Relaxed structures from a DFT study of gaseous MgCp(NHMe); name: (cyclopentadienyl)(methylamido)magnesium

They can include metastable forms and fragments. An ion may have rearranged or come apart. Learned potentials proposed many of the starting structures.

The neutral form of MgCp(NHMe) (6 C, 9 H, 1 Mg and 1 N atoms, singlet), relaxed in ωB97X-D3(BJ):
17
pbc="F F F"
Mg -0.029 -0.238 0.285
C 0.719 0.158 -1.865
C -0.695 0.323 -1.856
C -1.282 -0.931 -1.53
C -0.231 -1.871 -1.336
C 1.006 -1.198 -1.546
H 1.453 0.929 -2.104
H -1.235 1.243 -2.085
H -2.35 -1.14 -1.46
H -0.353 -2.93 -1.102
H 1.998 -1.648 -1.491
C 0.213 1.577 2.67
N 0.04 0.244 2.115
H 1.126 1.683 3.289
H 0.305 2.322 1.859
H -0.64 1.91 3.295
H -0.044 -0.432 2.862

The cation of MgCp(NHMe) (6 C, 9 H, 1 Mg and 1 N atoms, charge +1, doublet), relaxed in ωB97X-D3(BJ):
17
pbc="F F F"
Mg -0.003 0.21 0.3
C -2.08 0.899 -0.192
C -1.165 1.947 -0.513
C -0.289 1.47 -1.534
C -0.663 0.128 -1.844
C -1.769 -0.225 -1.015
H -2.909 0.967 0.515
H -1.171 2.955 -0.094
H 0.489 2.05 -2.033
H -0.22 -0.496 -2.623
H -2.321 -1.166 -1.048
C 2.136 -1.764 1.478
N 1.342 -0.584 1.653
H 1.952 -2.242 0.507
H 1.929 -2.479 2.3
H 3.21 -1.508 1.578
H 1.531 -0.163 2.566

The anion of MgCp(NHMe) (6 C, 9 H, 1 Mg and 1 N atoms, charge -1, doublet), relaxed in ωB97X-D3(BJ):
17
pbc="F F F"
Mg 0.623 -0.866 0.715
C 0.183 -1.404 -1.645
C -0.647 -2.265 -0.881
C -1.588 -1.462 -0.185
C -1.348 -0.106 -0.53
C -0.256 -0.07 -1.431
H 1.014 -1.713 -2.282
H -0.551 -3.349 -0.807
H -2.359 -1.825 0.498
H -1.888 0.761 -0.142
H 0.193 0.829 -1.859
C 0.949 2.179 1.249
N 1.244 0.796 1.54
H 0.248 2.245 0.396
H 0.459 2.731 2.086
H 1.837 2.789 0.959
H 1.887 0.729 2.32
